Relaxed surfaces of TcZn2Ti3 (P-3m1)

Miller indices refer to the conventional cell with roughly a = 4.4 Å, c = 5.4 Å. A slab's termination, or an adsorbate's site, needn't be the most stable one. Unless it was free, the lattice is the bulk crystal's, which may come from another functional.

A (10-10) slab (2 Tc, 6 Ti and 4 Zn atoms), relaxed in r2SCAN:
12
Lattice="4.3951 0 0 0 5.4058 0 0 0 21.0438" pbc="T T F"
Zn 0 3.602 7.431
Ti 0 0.85 7.456
Ti 2.198 2.593 8.513
Tc 2.198 0.033 8.654
Zn 0 1.818 9.941
Ti 0 4.545 9.871
Zn 2.198 3.588 11.103
Ti 2.198 0.861 11.173
Tc 0 5.373 12.39
Ti 0 2.813 12.531
Zn 2.198 1.804 13.612
Ti 2.198 4.556 13.588

A (10-10) slab with F added as an adsorbate (1 F, 4 Tc, 12 Ti and 8 Zn atoms), relaxed in r2SCAN with the first 12 atoms held:
25
Lattice="4.3951 5.4058 0 -4.3951 5.4058 0 0 0 21.0438" pbc="T T F"
Ti 0 0.85 6.206
Zn 0 3.602 6.181
Ti 0 6.255 6.206
Zn 0 9.008 6.181
Ti -2.198 7.999 7.263
Ti 2.198 7.999 7.263
Tc -2.198 5.439 7.404
Tc 2.198 5.439 7.404
Ti 0 4.545 8.621
Ti 0 9.951 8.621
Zn 0 1.818 8.691
Zn 0 7.224 8.691
Zn -2.198 3.591 9.832
Zn 2.198 3.6 9.883
Ti -2.198 6.264 9.889
Ti 2.198 6.26 9.946
Tc -0.021 5.365 11.13
Tc 0.021 10.771 11.13
Ti -0.022 2.796 11.257
Ti 0.022 8.202 11.257
Ti -2.197 4.529 12.321
Zn -2.198 7.172 12.304
Zn 2.198 7.169 12.391
Ti 2.197 4.507 12.515
F 2.197 5.005 14.231
